Relaxed crystal structures

CsCuMgSe2 (I-4m2), relaxed in HSE06:
{"group": "I-4m2", "cell": {"a": 4.242, "c": 14.913}, "sites": [["Cs", "2a", 0, 0, 0], ["Cu", "2c", 0, 0.5, 0.25], ["Mg", "2d", 0, 0.5, 0.75], ["Se", "4e", 0, 0, 0.3476]]}

CuAlSeS (Pmm2), relaxed in HSE06:
{"group": "Pmm2", "cell": {"a": 3.852, "b": 3.772, "c": 5.555}, "sites": [["Cu", "1a", 0, 0, 0], ["Al", "1d", 0.5, 0.5, 0.5362], ["Se", "1b", 0, 0.5, 0.2803], ["S", "1c", 0.5, 0, 0.7709]]}

CuMgAlSe3 (Cm), relaxed in HSE06:
{"group": "Im", "cell": {"a": 12.119, "b": 4.027, "c": 5.755, "beta": 89.96}, "sites": [["Cu", "2a", 0, 0, 0], ["Mg", "2a", 0.3323, 0, -0.0104], ["Al", "2a", 0.6603, 0, -0.0263], ["Se", "2a", 0.5037, 0, 0.7335], ["Se", "2a", 0.8291, 0, 0.762], ["Se", "2a", 0.1579, 0, 0.7214]]}

CuBSe2 (P-4m2), relaxed in HSE06:
{"group": "P-4m2", "cell": {"a": 3.464, "c": 5.685}, "sites": [["Cu", "1a", 0, 0, 0], ["B", "1c", 0.5, 0.5, 0.5], ["Se", "2g", 0, 0.5, 0.2885]]}

LiCuBeSe2 (P-4m2), relaxed in r2SCAN:
{"group": "P-4m2", "cell": {"a": 3.819, "c": 5.658}, "sites": [["Cu", "1a", 0, 0, 0], ["Li", "1b", 0.5, 0.5, 0], ["Be", "1c", 0.5, 0.5, 0.5], ["Se", "2g", 0, 0.5, 0.2774]]}

RbCuBeSe2 (I-4m2), relaxed in r2SCAN:
{"group": "I-4m2", "cell": {"a": 3.899, "c": 14.238}, "sites": [["Rb", "2a", 0, 0, 0], ["Cu", "2c", 0, 0.5, 0.25], ["Be", "2d", 0, 0.5, 0.75], ["Se", "4e", 0, 0, 0.348]]}

RbCuMgSe2 (I-4m2), relaxed in HSE06:
{"group": "I-4m2", "cell": {"a": 4.191, "c": 14.418}, "sites": [["Rb", "2a", 0, 0, 0], ["Cu", "2c", 0, 0.5, 0.25], ["Mg", "2d", 0, 0.5, 0.75], ["Se", "4e", 0, 0, 0.3529]]}

CuAlTeSe (Pmm2), relaxed in HSE06:
{"group": "Pmm2", "cell": {"a": 4.147, "b": 4.034, "c": 5.894}, "sites": [["Cu", "1a", 0, 0, 0], ["Al", "1d", 0.5, 0.5, 0.5425], ["Te", "1b", 0, 0.5, 0.2737], ["Se", "1c", 0.5, 0, 0.7789]]}

CuGaSeS (Pmm2), relaxed in HSE06:
{"group": "Pmm2", "cell": {"a": 3.865, "b": 3.792, "c": 5.579}, "sites": [["Cu", "1a", 0, 0, 0], ["Ga", "1d", 0.5, 0.5, 0.5342], ["Se", "1b", 0, 0.5, 0.2748], ["S", "1c", 0.5, 0, 0.776]]}
